Relaxed structures: Hg0.5625Cd0.4375Te/Hg0.625Cd0.375Te on CdTe(001)

Each layer is strained to the substrate's lattice, and an alloy is one quasirandom cell.

A superlattice of the two layers (18 Cd, 30 Hg and 48 Te atoms), relaxed in r2SCAN:
96
Lattice="9.232 0 0 0 9.232 0 0 0 39.2349" pbc="T T T"
Hg 0 0 0.821
Hg 4.616 -0.001 0.822
Cd 4.617 4.615 0.818
Hg 9.231 4.617 0.816
Te 6.925 0 2.463
Te 2.312 4.622 2.451
Te 6.918 4.615 2.457
Te 2.307 9.231 2.46
Hg 2.309 2.311 4.089
Cd 6.925 2.308 4.087
Cd 2.307 6.924 4.089
Cd 6.924 6.923 4.087
Te 4.622 2.312 5.723
Te 9.228 2.312 5.722
Te 0 6.918 5.716
Te 4.616 6.918 5.716
Hg 0 -0.001 7.355
Cd 4.618 4.616 7.357
Cd 9.231 4.616 7.356
Hg 4.617 9.231 7.356
Te 2.308 0 8.989
Te 2.308 4.615 8.98
Te 6.924 4.622 8.986
Te 6.925 9.229 8.995
Hg 2.308 2.308 10.624
Hg 6.924 2.309 10.627
Hg 2.309 6.923 10.621
Cd 6.923 6.923 10.625
Te 0.001 2.307 12.26
Te 4.615 2.31 12.264
Te 4.619 6.92 12.259
Te 9.23 6.926 12.255
Hg 0 0 13.896
Cd 4.616 4.617 13.894
Hg 9.231 4.617 13.892
Hg 4.617 9.231 13.896
Te 6.925 0 15.539
Te 2.311 4.622 15.527
Te 6.917 4.616 15.533
Te 2.308 9.229 15.533
Hg 2.31 2.31 17.162
Cd 6.924 2.309 17.162
Cd 2.308 6.924 17.165
Cd 6.923 6.923 17.164
Te 4.621 2.312 18.799
Te 9.229 2.308 18.794
Te 0 6.924 18.789
Te 4.615 6.919 18.794
Hg 0 0 20.432
Hg 4.617 0 20.435
Cd 4.614 4.617 20.433
Hg 9.231 4.617 20.429
Te 2.307 -0.001 22.068
Te 6.925 -0.001 22.07
Te 2.309 4.616 22.064
Te 6.921 4.616 22.065
Hg 2.308 2.308 23.702
Hg 6.923 2.308 23.704
Hg 2.308 6.924 23.702
Hg 6.923 6.923 23.704
Te 0 2.311 25.341
Te 4.615 2.308 25.346
Te 0 6.921 25.341
Te 4.615 6.924 25.347
Cd 4.619 0 26.972
Hg 9.231 0 26.974
Cd 4.619 4.616 26.973
Cd 9.229 4.616 26.974
Te 2.312 0 28.603
Te 6.918 0 28.614
Te 2.308 4.616 28.596
Te 6.924 4.616 28.608
Hg 2.31 2.309 30.24
Cd 6.924 2.309 30.24
Hg 2.31 6.923 30.24
Cd 6.924 6.923 30.24
Te 4.621 2.312 31.877
Te 9.231 2.307 31.871
Te 4.621 6.919 31.877
Te 9.231 6.925 31.871
Hg 0.001 0 33.511
Hg 4.617 0 33.514
Cd 4.613 4.616 33.512
Hg 9.231 4.616 33.508
Te 2.307 0 35.146
Te 6.926 0 35.15
Te 2.308 4.616 35.142
Te 6.92 4.616 35.144
Hg 2.308 2.308 36.782
Hg 6.923 2.308 36.785
Hg 2.307 6.924 36.781
Hg 6.923 6.924 36.784
Te 0 2.307 38.419
Te 4.615 2.309 38.424
Te 0 6.926 38.418
Te 4.614 6.922 38.423
